Relaxed structures from a DFT study of tricarbonyl(2,3-dimethylbutadiene)ruthenium adsorbed on α-cristobalite SiO2(101) with 2.4 OSiMe3 and 2.4 OH per nm²

They can include metastable forms and reference structures, such as a clean host or a free molecule. Learned potentials proposed many of the starting structures, and made any amorphous part.

A slab (C21H58O67RuSi36), relaxed in r2SCAN+rVV10 with the first 40 atoms held:
183
Lattice="12.8567 0 0 -2.0524 12.6918 0 0 0 33" pbc="T T F"
H 7.08 2.814 5
H 3.353 5.987 5
H -0.375 9.16 5
H 8.755 12.333 5
H 1.73 0.184 5.474
H 10.859 3.357 5.474
H 7.132 6.53 5.474
H 3.405 9.703 5.474
O 5.86 1.102 6.332
O 2.133 4.275 6.332
O 11.262 7.448 6.332
O 7.535 10.621 6.332
Si 6.589 2.542 6.355
Si 2.862 5.715 6.355
Si -0.866 8.888 6.355
Si 8.264 12.061 6.355
Si 2.254 0.294 6.843
O 9.267 0.518 6.773
Si 11.383 3.467 6.843
O 5.539 3.691 6.773
Si 7.656 6.64 6.843
O 1.812 6.864 6.773
Si 3.929 9.813 6.843
O 10.941 10.037 6.773
O 0 2.816 6.898
O 9.129 5.989 6.898
O 5.402 9.162 6.898
O 1.675 12.335 6.898
Si 5.232 0.017 7.345
O 2.383 1.84 7.29
Si 1.505 3.19 7.345
O 11.512 5.013 7.29
Si 10.634 6.363 7.345
O 7.785 8.186 7.29
Si 6.907 9.536 7.345
O 4.058 11.358 7.29
O 7.806 2.577 7.414
O 4.078 5.75 7.414
O 0.351 8.923 7.414
O 9.48 12.096 7.414
Si 9.104 1.722 7.839
Si 5.376 4.892 7.845
Si 1.649 8.07 7.834
O 10.41 2.671 7.866
O 6.682 5.843 7.866
O 2.958 9.015 7.865
Si 10.778 11.235 7.854
O -0.774 12.19 7.865
O 5.286 0.639 8.835
O 10.677 6.991 8.832
O 6.964 10.151 8.842
O 1.494 3.787 8.862
O 8.887 1.127 9.319
O 5.169 4.297 9.329
O 1.422 7.49 9.316
O 10.587 10.641 9.345
O 9.65 5.048 10.25
O 5.912 8.196 10.222
O 2.101 11.404 10.197
Si 4.834 0.175 10.311
Si 10.268 6.541 10.326
Si 6.525 9.687 10.324
O 0.476 1.896 10.361
Si 1.121 3.376 10.385
O 3.647 6.949 10.622
O 11.084 0.583 10.696
O 7.382 3.781 10.685
Si 2.153 7.536 10.75
Si 9.579 1.151 10.774
Si 5.868 4.322 10.785
O -0.114 10.091 10.793
Si -1.622 10.668 10.83
O 3.732 1.204 10.884
O 9.147 7.549 10.904
O 5.39 10.688 10.891
O 0.041 4.384 11.052
Si 5.112 7.226 11.243
O 6.098 0.191 11.312
Si 12.54 0.877 11.339
O 2.44 3.434 11.317
Si 8.863 4.064 11.271
O 11.557 6.612 11.29
O 7.768 9.735 11.349
Si 1.392 10.427 11.282
O 9.643 2.653 11.382
O 5.902 5.826 11.389
O 2.222 9.039 11.353
O -1.553 12.177 11.412
O 8.705 0.203 11.735
O 1.314 6.602 11.744
Si 3.658 2.507 11.838
O 5.028 3.361 11.767
O 10.341 9.746 11.807
Si 5.304 12.007 11.825
Si -0.061 5.767 11.892
Si 9.005 8.838 11.878
O 5.035 7.86 12.733
O 8.838 4.687 12.767
H 4.664 8.742 12.843
O 1.453 11.082 12.766
O 12.447 1.432 12.86
H 8.466 5.566 12.885
H 1.096 11.967 12.889
H 11.947 2.234 13.042
H 0.06 8.632 13.227
O 3.427 2.002 13.347
O 8.742 8.311 13.366
O 5.125 11.563 13.359
O -0.261 5.545 13.474
H 7.729 1.983 13.674
H 6.015 1.618 13.883
H 11.301 8.349 13.859
C -0.498 8.327 14.115
H 4.125 4.954 14.172
H 2.482 6.955 14.155
H 1.111 3.82 14.289
H 9.868 0.042 14.364
C 6.996 1.542 14.356
H 6.341 9.679 14.524
H 5.428 3.889 14.696
Si 0.071 6.653 14.689
Si 5.385 12.466 14.741
Si 3.269 2.714 14.846
C 4.401 4.194 14.907
H 7.363 5.867 14.903
Si 8.272 8.166 14.948
H -0.316 9.088 14.878
H 0.871 2.245 15.031
O 10.66 3.021 15.008
C 1.48 3.151 15.068
H 9.117 5.802 15.101
C 1.895 6.749 15.052
H 5.807 8.092 15.06
C 6.565 8.861 15.21
C 7.191 12.396 15.196
H 6.984 2.156 15.259
C 8.219 6.355 15.381
H 2.279 5.838 15.509
H 7.517 11.396 15.485
H 9.71 10.077 15.596
H 3.276 11.646 15.71
H 2.069 7.57 15.754
H 4.386 4.667 15.893
H 9.431 0.377 16.038
H 3.217 0.508 15.954
H 1.316 3.641 16.031
C 9.497 9.088 16.011
C 4.313 11.692 16.047
C 3.732 1.456 16.133
C 10.425 2.937 16.126
H 10.954 6.042 16.07
H 10.445 8.559 16.107
H 4.803 1.261 16.165
C -0.824 6.088 16.215
H 6.475 9.239 16.231
H 4.641 10.67 16.246
H -0.115 0.816 16.498
H -0.49 5.096 16.524
H 8.083 6.248 16.462
H 9.472 12.293 16.9
H -0.631 6.774 17.045
H 9.089 9.224 17.017
H 4.341 12.25 16.985
H 3.432 1.809 17.123
C 12.271 0.273 17.318
O 7.134 2.141 17.828
C 8.256 2.383 17.846
H 0.148 2.836 17.75
H -1.864 12.352 17.791
Ru 10.118 2.752 18.013
H 7.807 11.863 18.084
C 11.71 1.226 18.329
C 12.26 2.546 18.483
C 9.963 4.594 18.498
O 9.88 5.682 18.847
C 7.82 12.29 19.086
C 10.595 0.911 19.158
H 6.79 12.403 19.427
H -0.424 2.952 19.472
H 8.307 11.57 19.75
C 10.163 1.949 20.058
H 9.231 1.771 20.583
H 10.894 2.5 20.637

A slab (C21H58O67RuSi36), relaxed in r2SCAN+rVV10 with the first 40 atoms held:
183
Lattice="12.8567 0 0 -2.0524 12.6918 0 0 0 33" pbc="T T F"
H 7.08 2.814 5
H 3.353 5.987 5
H -0.375 9.16 5
H 8.755 12.333 5
H 1.73 0.184 5.474
H 10.859 3.357 5.474
H 7.132 6.53 5.474
H 3.405 9.703 5.474
O 5.86 1.102 6.332
O 2.133 4.275 6.332
O 11.262 7.448 6.332
O 7.535 10.621 6.332
Si 6.589 2.542 6.355
Si 2.862 5.715 6.355
Si -0.866 8.888 6.355
Si 8.264 12.061 6.355
Si 2.254 0.294 6.843
O 9.267 0.518 6.773
Si 11.383 3.467 6.843
O 5.539 3.691 6.773
Si 7.656 6.64 6.843
O 1.812 6.864 6.773
Si 3.929 9.813 6.843
O 10.941 10.037 6.773
O 0 2.816 6.898
O 9.129 5.989 6.898
O 5.402 9.162 6.898
O 1.675 12.335 6.898
Si 5.232 0.017 7.345
O 2.383 1.84 7.29
Si 1.505 3.19 7.345
O 11.512 5.013 7.29
Si 10.634 6.363 7.345
O 7.785 8.186 7.29
Si 6.907 9.536 7.345
O 4.058 11.358 7.29
O 7.806 2.577 7.414
O 4.078 5.75 7.414
O 0.351 8.923 7.414
O 9.48 12.096 7.414
Si 9.104 1.721 7.839
Si 5.376 4.892 7.845
Si 1.649 8.07 7.835
O 10.41 2.671 7.866
O 6.682 5.843 7.866
O 2.958 9.015 7.865
Si 10.777 11.235 7.854
O -0.774 12.19 7.865
O 5.287 0.638 8.835
O 10.678 6.99 8.833
O 6.966 10.151 8.842
O 1.496 3.786 8.862
O 8.888 1.128 9.319
O 5.168 4.297 9.329
O 1.42 7.49 9.316
O 10.586 10.641 9.345
O 5.915 8.192 10.219
O 2.103 11.401 10.198
Si 4.835 0.173 10.312
O 9.653 5.044 10.251
Si 10.27 6.538 10.326
Si 6.526 9.684 10.323
O 0.478 1.892 10.359
Si 1.122 3.372 10.385
O 3.647 6.95 10.619
O 11.083 0.585 10.698
O 7.382 3.783 10.683
Si 2.152 7.534 10.75
Si 9.577 1.15 10.776
Si 5.867 4.322 10.786
O -0.114 10.09 10.791
Si -1.623 10.666 10.83
O 3.734 1.201 10.886
O 9.148 7.544 10.905
O 5.39 10.684 10.888
O 0.04 4.38 11.05
Si 5.111 7.226 11.241
O 6.1 0.187 11.312
Si 12.54 0.876 11.34
O 2.441 3.43 11.317
Si 8.862 4.063 11.272
O 11.558 6.609 11.291
O 7.77 9.732 11.348
Si 1.391 10.425 11.282
O 9.638 2.65 11.386
O 5.899 5.825 11.392
O 2.219 9.037 11.355
O -1.556 12.174 11.414
O 8.706 0.198 11.735
O 1.315 6.596 11.743
Si 3.659 2.505 11.839
O 5.029 3.359 11.767
O 10.342 9.741 11.807
Si 5.305 12.002 11.824
Si -0.06 5.762 11.891
Si 9.006 8.834 11.878
O 5.032 7.864 12.729
O 8.835 4.689 12.767
H 4.662 8.746 12.838
O 1.451 11.08 12.766
O 12.451 1.433 12.861
H 8.473 5.572 12.882
H 1.09 11.965 12.889
H 11.951 2.235 13.043
H 0.067 8.623 13.235
O 3.428 2.001 13.349
O 8.74 8.305 13.365
O 5.126 11.551 13.357
O -0.259 5.535 13.473
H 7.726 1.966 13.685
H 6.009 1.603 13.88
H 11.307 8.336 13.864
H 2.49 6.921 14.145
C -0.491 8.315 14.122
H 4.136 4.948 14.181
H 1.111 3.809 14.297
H 9.859 0.023 14.391
C 6.987 1.525 14.361
H 6.335 9.658 14.541
H 5.435 3.876 14.705
Si 0.078 6.639 14.69
Si 5.372 12.447 14.744
Si 3.273 2.707 14.85
C 4.408 4.185 14.915
H 7.4 5.852 14.929
H -0.311 9.073 14.888
H 0.876 2.236 15.046
O 10.63 3.003 15.008
C 1.904 6.73 15.046
Si 8.281 8.162 14.95
C 1.484 3.144 15.077
H 9.157 5.811 15.096
H 5.817 8.057 15.05
C 6.565 8.833 15.215
C 7.174 12.376 15.217
H 6.969 2.137 15.264
C 8.257 6.352 15.391
H 2.285 5.823 15.514
H 7.496 11.376 15.508
H 9.716 10.087 15.568
H 2.085 7.559 15.737
H 3.256 11.621 15.696
H 4.394 4.655 15.901
H 3.209 0.506 15.968
H 1.324 3.636 16.039
C 9.5 9.107 16.002
C 4.292 11.666 16.038
H 9.407 0.357 16.061
C 3.738 1.448 16.134
C 10.394 2.927 16.126
H 10.965 6.045 16.085
H 10.447 8.578 16.113
H 4.807 1.241 16.151
C -0.811 6.072 16.219
H 6.465 9.194 16.242
H 4.62 10.643 16.231
H 12.681 0.781 16.509
H -0.49 5.072 16.515
H 8.141 6.247 16.474
H 9.419 12.264 16.947
H 9.087 9.261 17.003
H 4.316 12.217 16.981
H 3.458 1.812 17.127
H -0.599 6.747 17.053
C 12.22 0.253 17.345
H 0.115 2.816 17.738
O 7.103 2.139 17.832
H -1.908 12.343 17.821
C 8.225 2.385 17.851
Ru 10.087 2.756 18.014
H 7.749 11.871 18.135
C 11.669 1.223 18.345
C 12.229 2.541 18.479
C 9.941 4.601 18.488
O 9.867 5.691 18.833
C 7.768 12.312 19.13
C 10.555 0.927 19.182
H -0.447 2.959 19.462
H 6.74 12.44 19.472
H 8.249 11.597 19.804
C 10.133 1.98 20.069
H 9.202 1.816 20.599
H 10.87 2.534 20.638

A slab (C21H58O67RuSi36), relaxed in r2SCAN+rVV10 with the first 40 atoms held:
183
Lattice="12.8567 0 0 -2.0524 12.6918 0 0 0 33" pbc="T T F"
H 7.08 2.814 5
H 3.353 5.987 5
H -0.375 9.16 5
H 8.755 12.333 5
H 1.73 0.184 5.474
H 10.859 3.357 5.474
H 7.132 6.53 5.474
H 3.405 9.703 5.474
O 5.86 1.102 6.332
O 2.133 4.275 6.332
O 11.262 7.448 6.332
O 7.535 10.621 6.332
Si 6.589 2.542 6.355
Si 2.862 5.715 6.355
Si -0.866 8.888 6.355
Si 8.264 12.061 6.355
Si 2.254 0.294 6.843
O 9.267 0.518 6.773
Si 11.383 3.467 6.843
O 5.539 3.691 6.773
Si 7.656 6.64 6.843
O 1.812 6.864 6.773
Si 3.929 9.813 6.843
O 10.941 10.037 6.773
O 0 2.816 6.898
O 9.129 5.989 6.898
O 5.402 9.162 6.898
O 1.675 12.335 6.898
Si 5.232 0.017 7.345
O 2.383 1.84 7.29
Si 1.505 3.19 7.345
O 11.512 5.013 7.29
Si 10.634 6.363 7.345
O 7.785 8.186 7.29
Si 6.907 9.536 7.345
O 4.058 11.358 7.29
O 7.806 2.577 7.414
O 4.078 5.75 7.414
O 0.351 8.923 7.414
O 9.48 12.096 7.414
Si 9.104 1.723 7.832
Si 5.377 4.892 7.847
Si 1.648 8.068 7.839
O 10.411 2.672 7.866
O 6.681 5.846 7.866
O 2.957 9.016 7.866
Si 10.778 11.234 7.855
O -0.774 12.19 7.866
O 5.273 0.622 8.841
O 10.683 7.008 8.824
O 6.924 10.158 8.845
O 1.527 3.799 8.85
O 8.883 1.125 9.307
O 5.187 4.297 9.335
O 1.43 7.481 9.323
O 10.585 10.64 9.346
O 9.599 5.076 10.195
Si 4.83 0.201 10.335
O 0.501 1.889 10.314
Si 10.241 6.558 10.308
O 5.842 8.25 10.258
Si 6.489 9.728 10.341
O 2.103 11.424 10.287
Si 1.126 3.378 10.36
O 11.103 0.583 10.642
Si 9.609 1.173 10.742
O 7.377 3.772 10.746
O 3.622 6.92 10.686
Si 5.868 4.338 10.8
Si 2.13 7.525 10.774
O -0.122 10.089 10.801
Si -1.63 10.666 10.834
O 3.735 1.255 10.872
O 9.126 7.575 10.877
O 0.017 4.389 10.966
O 5.392 10.747 10.955
O 6.109 0.26 11.316
Si 12.553 0.883 11.298
O 9.701 2.685 11.316
O 2.411 3.454 11.335
Si 8.883 4.076 11.25
O 11.515 6.599 11.293
Si 5.094 7.234 11.273
O 7.757 9.764 11.335
Si 1.375 10.414 11.327
O 5.927 5.855 11.374
O 2.218 9.032 11.361
O -1.556 12.178 11.412
O 8.733 0.263 11.73
O 4.998 3.416 11.791
O 1.259 6.611 11.767
O 10.328 9.748 11.811
Si 3.641 2.536 11.851
Si -0.097 5.737 11.857
Si 8.981 8.853 11.864
Si 5.318 12.096 11.852
O 8.946 4.695 12.748
O 12.434 1.485 12.799
O 5.043 7.835 12.781
O 1.399 11.001 12.838
H 12.07 2.369 12.907
H 8.467 5.511 12.92
H 4.641 8.7 12.91
H 0.837 11.752 13.052
O 8.697 8.32 13.347
O 3.406 2.022 13.354
O -0.317 5.379 13.409
O 5.157 11.759 13.416
H -0.09 8.448 13.469
H 7.706 2.228 13.58
H 11.072 8.122 13.832
H 6.039 1.807 13.974
H 9.973 0.484 14.175
H 3.808 5.014 14.155
H 6.694 6.073 14.169
C -0.776 8.077 14.236
H 6.371 9.894 14.236
C 7.066 1.776 14.342
H 0.925 3.607 14.336
Si 7.606 0.032 14.724
H 5.204 4.075 14.683
H 2.153 6.896 14.674
Si -0.263 6.365 14.756
Si 7.984 8.088 14.825
Si 3.171 2.708 14.851
C 4.154 4.291 14.897
O -1.054 11.818 14.852
C 9.447 0.03 15.018
H 0.833 1.985 15.021
H 8.196 5.581 14.992
C 7.399 6.325 14.968
C 1.349 2.946 15.093
H -0.723 8.782 15.069
C 6.535 9.226 15.08
H 7.13 2.411 15.231
H 5.616 8.657 15.235
H 7.805 11.723 15.171
C 1.466 6.507 15.43
H 10.457 5.456 15.614
H 1.863 5.564 15.8
H 9.678 0.621 15.909
H 4.105 4.774 15.876
H 6.844 6.231 15.906
H 3.55 11.919 15.857
H 3.38 0.528 16.004
C 11.476 5.541 15.995
H 9.661 9.471 15.983
H 6.707 9.841 15.965
C -1.241 11.822 15.983
C 3.794 1.529 16.148
H 1.139 3.371 16.076
H 10.083 7.765 16.124
C 9.253 8.468 16.127
H 4.881 1.454 16.152
H 11.839 4.528 16.189
C 4.594 12.023 16.155
H 1.459 7.216 16.265
H 1.159 9.899 16.412
H 4.957 11.037 16.446
H 11.446 6.072 16.95
H 4.637 12.674 17.032
H 3.475 1.879 17.134
H 8.79 8.442 17.118
H -0.94 9.015 17.211
H 2.021 11.186 17.264
C 1.451 10.27 17.396
H 2.122 9.525 17.837
Ru -1.478 11.783 17.886
C 9.488 11.512 17.986
C 0.605 0.989 18.082
C -0.928 9.656 18.084
O 8.366 11.308 18.096
O 0.642 2.114 18.302
C 0.254 10.447 18.279
H 1.891 12.644 18.717
H -1.461 9.248 18.934
C 0.189 11.434 19.305
C 1.316 12.376 19.602
C -1.055 11.511 20.027
H 2.991 0.599 20.059
H 2.001 11.912 20.319
H -1.54 10.605 20.371
H -1.165 12.351 20.704

A slab (C21H58O67RuSi36), relaxed in r2SCAN+rVV10 with the first 40 atoms held:
183
Lattice="12.8567 0 0 -2.0524 12.6918 0 0 0 33" pbc="T T F"
H 7.08 2.814 5
H 3.353 5.987 5
H -0.375 9.16 5
H 8.755 12.333 5
H 1.73 0.184 5.474
H 10.859 3.357 5.474
H 7.132 6.53 5.474
H 3.405 9.703 5.474
O 5.86 1.102 6.332
O 2.133 4.275 6.332
O 11.262 7.448 6.332
O 7.535 10.621 6.332
Si 6.589 2.542 6.355
Si 2.862 5.715 6.355
Si -0.866 8.888 6.355
Si 8.264 12.061 6.355
Si 2.254 0.294 6.843
O 9.267 0.518 6.773
Si 11.383 3.467 6.843
O 5.539 3.691 6.773
Si 7.656 6.64 6.843
O 1.812 6.864 6.773
Si 3.929 9.813 6.843
O 10.941 10.037 6.773
O 0 2.816 6.898
O 9.129 5.989 6.898
O 5.402 9.162 6.898
O 1.675 12.335 6.898
Si 5.232 0.017 7.345
O 2.383 1.84 7.29
Si 1.505 3.19 7.345
O 11.512 5.013 7.29
Si 10.634 6.363 7.345
O 7.785 8.186 7.29
Si 6.907 9.536 7.345
O 4.058 11.358 7.29
O 7.806 2.577 7.414
O 4.078 5.75 7.414
O 0.351 8.923 7.414
O 9.48 12.096 7.414
Si 9.104 1.725 7.831
Si 1.649 8.069 7.838
O 10.412 2.67 7.866
Si 5.375 4.889 7.853
O 6.68 5.844 7.866
O 2.957 9.016 7.866
Si 10.778 11.235 7.851
O -0.774 12.189 7.865
O 5.284 0.637 8.835
O 1.541 3.808 8.845
O 10.693 6.999 8.827
O 6.906 10.137 8.858
O 8.874 1.132 9.306
O 5.182 4.294 9.344
O 1.427 7.478 9.318
O 10.578 10.639 9.339
O 0.52 1.857 10.248
O 9.578 5.065 10.178
O 2.165 11.395 10.241
Si 4.86 0.186 10.325
Si 1.13 3.35 10.339
Si 10.245 6.535 10.304
O 5.881 8.231 10.329
Si 6.517 9.715 10.374
O 11.108 0.595 10.61
Si 9.612 1.177 10.734
O 3.631 6.929 10.673
O -0.09 10.11 10.733
O 7.358 3.756 10.762
Si 5.847 4.318 10.82
Si 2.129 7.503 10.768
Si -1.603 10.663 10.81
O 3.748 1.209 10.891
O 0.003 4.338 10.947
O 9.144 7.564 10.875
O 5.426 10.719 11.027
Si 8.867 4.076 11.249
O 6.138 0.243 11.306
Si 12.564 0.879 11.251
O 9.689 2.686 11.323
O 2.399 3.409 11.332
O 11.516 6.551 11.295
Si 5.088 7.218 11.313
O 7.817 9.77 11.329
Si 1.402 10.411 11.283
O 5.904 5.828 11.408
O 2.195 9.004 11.378
O -1.556 12.172 11.4
O 8.763 0.245 11.722
O 1.268 6.552 11.736
O 4.974 3.386 11.807
Si -0.092 5.685 11.843
O 10.394 9.722 11.799
Si 3.623 2.497 11.867
Si 9.034 8.847 11.857
Si 5.341 12.095 11.881
O 12.463 1.512 12.741
O 8.937 4.721 12.736
H 12.093 2.396 12.838
O 4.995 7.788 12.829
O 1.412 11.044 12.775
H 8.507 5.569 12.884
H 1.062 11.932 12.896
H 4.508 8.603 12.99
O 8.777 8.311 13.341
O 3.353 1.967 13.351
H 7.857 2.279 13.359
O -0.291 5.313 13.395
O 5.178 11.848 13.464
H 0.381 8.407 13.555
H 11.507 8.181 13.83
H 6.192 2.007 13.867
H 10.098 0.339 14.037
C 7.234 1.934 14.185
H 6.568 10.006 14.246
C -0.361 8.049 14.273
H 2.445 6.419 14.412
H 0.992 3.405 14.535
H 6.899 6.137 14.584
Si 7.703 0.203 14.686
Si -0.01 6.277 14.731
Si 2.925 1.893 14.949
Si 8.187 8.228 14.885
C 9.547 0.127 14.956
H 0.461 1.8 15.018
H 7.385 2.638 15.008
O 3.105 9.41 15.042
H 0.032 12.257 14.995
H 8.559 5.755 15.079
H -0.3 8.704 15.146
H 5.764 8.691 15.08
C 6.671 9.295 15.067
C 1.21 2.571 15.204
C 1.778 6.14 15.233
C 7.732 6.452 15.222
H 1.789 12.263 15.152
H 7.83 11.853 15.335
C 2.929 0.096 15.443
H 4.328 3.863 15.496
H 2.045 5.136 15.566
H 9.833 0.887 15.69
H 10.687 5.678 15.775
H 9.858 9.816 15.782
C 4.166 2.874 15.936
H 5.133 2.374 15.989
H 6.716 9.87 15.995
C 11.736 5.625 16.072
H 1.969 6.832 16.059
H 10.376 8.157 16.07
C 9.509 8.816 16.053
H 3.674 12.473 16.117
H 1.093 2.922 16.233
C 2.884 9.368 16.166
C 4.755 12.386 16.232
H 11.969 4.577 16.277
H 7.401 6.351 16.259
H 2.824 0.01 16.528
H 4.976 11.355 16.511
H 5.033 7.081 16.637
H 3.808 3.014 16.96
H 11.852 6.19 17
H 7.1 0.335 17.068
H 9.114 8.867 17.071
H 3.814 5.918 17.164
C 4.577 6.611 17.509
H 5.457 9.143 17.82
O -0.439 8.787 17.86
C 0.693 8.976 17.88
H 5.357 6.027 18.008
Ru 2.57 9.253 18.057
H 2.054 5.729 18.266
C 4.06 7.646 18.461
C 2.523 11.113 18.489
C 4.69 8.935 18.558
O 2.509 12.211 18.816
C 2.107 6.178 19.257
C 2.919 7.44 19.288
H 4.882 9.375 19.529
H 1.091 6.372 19.603
H 2.548 5.441 19.936
C 2.546 8.541 20.137
H 1.6 8.448 20.658
H 3.306 9.072 20.698

A slab (C21H58O67RuSi36), relaxed in r2SCAN+rVV10 with the first 40 atoms held:
183
Lattice="12.8567 0 0 -2.0524 12.6918 0 0 0 33" pbc="T T F"
H 7.08 2.814 5
H 3.353 5.987 5
H -0.375 9.16 5
H 8.755 12.333 5
H 1.73 0.184 5.474
H 10.859 3.357 5.474
H 7.132 6.53 5.474
H 3.405 9.703 5.474
O 5.86 1.102 6.332
O 2.133 4.275 6.332
O 11.262 7.448 6.332
O 7.535 10.621 6.332
Si 6.589 2.542 6.355
Si 2.862 5.715 6.355
Si -0.866 8.888 6.355
Si 8.264 12.061 6.355
Si 2.254 0.294 6.843
O 9.267 0.518 6.773
Si 11.383 3.467 6.843
O 5.539 3.691 6.773
Si 7.656 6.64 6.843
O 1.812 6.864 6.773
Si 3.929 9.813 6.843
O 10.941 10.037 6.773
O 0 2.816 6.898
O 9.129 5.989 6.898
O 5.402 9.162 6.898
O 1.675 12.335 6.898
Si 5.232 0.017 7.345
O 2.383 1.84 7.29
Si 1.505 3.19 7.345
O 11.512 5.013 7.29
Si 10.634 6.363 7.345
O 7.785 8.186 7.29
Si 6.907 9.536 7.345
O 4.058 11.358 7.29
O 7.806 2.577 7.414
O 4.078 5.75 7.414
O 0.351 8.923 7.414
O 9.48 12.096 7.414
Si 9.103 1.72 7.838
Si 5.379 4.894 7.84
Si 1.647 8.067 7.835
O 10.41 2.671 7.866
O 6.682 5.848 7.865
O 2.956 9.015 7.866
Si 10.778 11.233 7.857
O -0.775 12.191 7.865
O 5.272 0.632 8.842
O 10.672 7.02 8.818
O 6.938 10.164 8.841
O 1.509 3.797 8.858
O 8.892 1.111 9.313
O 5.201 4.291 9.323
O 1.427 7.45 9.305
O 10.602 10.632 9.348
O 9.724 5.023 10.198
O 5.924 8.197 10.215
O 2.159 11.38 10.227
Si 4.876 0.158 10.336
O 0.552 1.858 10.322
Si 10.31 6.527 10.309
Si 6.548 9.684 10.334
Si 1.172 3.351 10.379
O 11.135 0.564 10.615
O 3.681 6.891 10.574
Si 9.63 1.128 10.746
O 7.447 3.791 10.665
Si 2.189 7.483 10.723
Si 5.927 4.316 10.765
O -0.08 10.078 10.78
Si -1.597 10.634 10.83
O 3.782 1.164 10.966
O 9.182 7.486 10.95
O 5.447 10.665 10.997
O 0.086 4.334 11.081
Si 8.942 4.047 11.23
O 11.633 6.604 11.221
Si 5.132 7.202 11.215
O 6.178 0.194 11.288
Si 12.58 0.853 11.286
O 9.715 2.634 11.336
O 2.502 3.413 11.293
O 2.276 8.992 11.297
O 7.832 9.709 11.302
Si 1.435 10.373 11.274
O 5.95 5.819 11.375
O -1.546 12.141 11.431
O 8.786 0.191 11.741
O 5.099 3.342 11.737
O 1.368 6.559 11.748
O 10.387 9.686 11.806
Si 3.718 2.509 11.859
Si -0.023 5.747 11.873
Si 9.032 8.805 11.887
Si 5.368 12.029 11.87
O 8.971 4.669 12.724
O 5.017 7.835 12.705
O 12.45 1.472 12.783
H 4.657 8.724 12.785
O 1.514 10.945 12.782
H 12.042 2.341 12.864
H 8.569 5.532 12.861
H 0.925 11.65 13.067
O 3.511 2.127 13.406
O -0.299 5.545 13.443
O 8.714 8.306 13.376
O 5.158 11.677 13.424
H -0.123 8.664 13.457
H 6.032 1.932 13.612
H 7.788 1.915 13.784
H 3.992 5.209 13.82
H 11.079 8.274 13.926
H 1.138 4.009 14.189
H 6.877 5.911 14.156
C 6.845 1.676 14.288
C -0.744 8.264 14.264
O 8.661 11.199 14.264
H 5.38 4.293 14.406
H 2.261 7.092 14.374
H 6.372 9.863 14.487
O -0.159 12.486 14.493
C 4.346 4.563 14.627
Si -0.131 6.576 14.746
Si 3.321 3.019 14.798
Si 8.006 8.002 14.843
Si 4.827 12.574 14.789
H 0.969 2.408 14.886
H 2.392 12.101 14.918
C 1.512 3.347 14.967
H 8.4 5.515 14.982
C 7.554 6.203 14.962
H 5.576 8.366 14.982
H -0.657 8.96 15.104
C 6.455 8.991 15.134
C 9.239 11.706 15.114
H 6.786 2.332 15.16
O 10.953 2.548 15.191
C 1.654 6.798 15.234
C -1.065 12.611 15.184
H 4.344 5.157 15.544
H 3.372 10.744 15.454
C 3.276 11.833 15.494
C 11.482 1.612 15.586
H 2.104 5.913 15.679
H 9.112 0.319 15.781
H 10.721 5.601 15.835
H 1.271 3.788 15.937
H 6.996 6.063 15.893
H 1.713 7.611 15.965
C 11.758 5.778 16.125
H 10.152 7.82 16.094
C 6.166 12.464 16.081
C 9.234 8.394 16.186
H 6.444 9.337 16.171
H 9.5 9.451 16.186
Ru 12.334 0.069 16.323
H 4.929 1.845 16.321
C 3.864 2.07 16.305
H 3.316 1.134 16.419
H -0.663 4.807 16.366
H 6.455 11.451 16.351
H 3.116 12.123 16.533
H 7.828 0.263 16.98
H 11.765 6.388 17.032
H 3.641 2.691 17.178
H 8.786 8.155 17.155
H 10.8 10.212 17.629
C 10.928 11.271 17.817
H 0.386 2.335 17.875
C 0.346 1.255 17.967
H -0.932 11.539 18.146
H 8.47 10.29 18.225
H 1.285 0.805 18.264
C 9.787 11.971 18.343
C 11.957 0.697 18.419
H 10.954 2.587 18.467
H 9.855 1.208 18.592
H 7.636 11.813 18.551
C 8.542 11.243 18.747
C 10.837 1.583 18.878
H 8.579 11.027 19.82
H 10.86 1.672 19.968
